Relaxed structures from a DFT study of gaseous Nb(NtBu)(OH)3; name: (tert-butylimido)trihydroxoniobium

They can include metastable forms and fragments. An ion may have rearranged or come apart. Learned potentials proposed many of the starting structures.

The neutral form of Nb(NtBu)(OH)3 (4 C, 12 H, 1 N, 1 Nb and 3 O atoms, singlet), relaxed in ωB97X-D3(BJ):
21
pbc="F F F"
Nb -1.957 -0.775 0.887
C 1.197 1.564 0.422
C 0.771 0.306 -0.348
C 1.836 -0.79 -0.21
C 0.539 0.641 -1.828
N -0.468 -0.181 0.214
H 1.343 1.329 1.488
H 2.141 1.967 0.022
H 0.424 2.343 0.341
H 1.521 -1.7 -0.746
H 1.987 -1.046 0.85
H 2.799 -0.456 -0.629
H -0.241 1.412 -1.929
H 0.212 -0.256 -2.377
H 1.463 1.017 -2.295
O -3.293 -0.754 -0.485
H -3.225 -0.48 -1.402
O -2.469 0.369 2.336
H -2.031 1.15 2.684
O -1.673 -2.562 1.514
H -0.877 -3.1 1.493

The cation of Nb(NtBu)(OH)3 (4 C, 12 H, 1 N, 1 Nb and 3 O atoms, charge +1, doublet), relaxed in ωB97X-D3(BJ):
21
pbc="F F F"
Nb -1.833 -0.641 1.116
C 1.356 1.428 0.313
C 0.832 0.245 -0.565
C 1.833 -0.922 -0.522
C 0.553 0.724 -1.996
N -0.37 -0.128 0.079
H 1.544 1.102 1.345
H 2.304 1.762 -0.135
H 0.647 2.268 0.31
H 1.449 -1.78 -1.093
H 2.025 -1.238 0.514
H 2.784 -0.604 -0.975
H -0.165 1.557 -1.998
H 0.148 -0.098 -2.606
H 1.488 1.068 -2.461
O -1.56 0.063 2.786
H -1.697 0.356 3.693
O -1.943 -2.467 1.017
H -2.227 -3.387 1.031
O -3.385 0.075 0.419
H -3.783 0.615 -0.273

The anion of Nb(NtBu)(OH)3 (4 C, 12 H, 1 N, 1 Nb and 3 O atoms, charge -1, doublet), relaxed in ωB97X-D3(BJ):
21
pbc="F F F"
Nb -1.837 -0.919 0.797
C 1.189 1.508 0.404
C 0.91 0.193 -0.348
C 2.183 -0.676 -0.344
C 0.514 0.511 -1.801
N -0.157 -0.511 0.302
H 1.463 1.289 1.449
H 2.007 2.086 -0.064
H 0.277 2.126 0.417
H 1.987 -1.624 -0.87
H 2.467 -0.917 0.694
H 3.032 -0.166 -0.835
H -0.403 1.12 -1.812
H 0.293 -0.425 -2.339
H 1.314 1.053 -2.339
O -3.266 -0.592 -0.575
H -3.827 0.134 -0.268
O -2.775 0.667 1.682
H -2.304 1.039 2.432
O -1.944 -2.703 1.659
H -1.124 -3.195 1.76
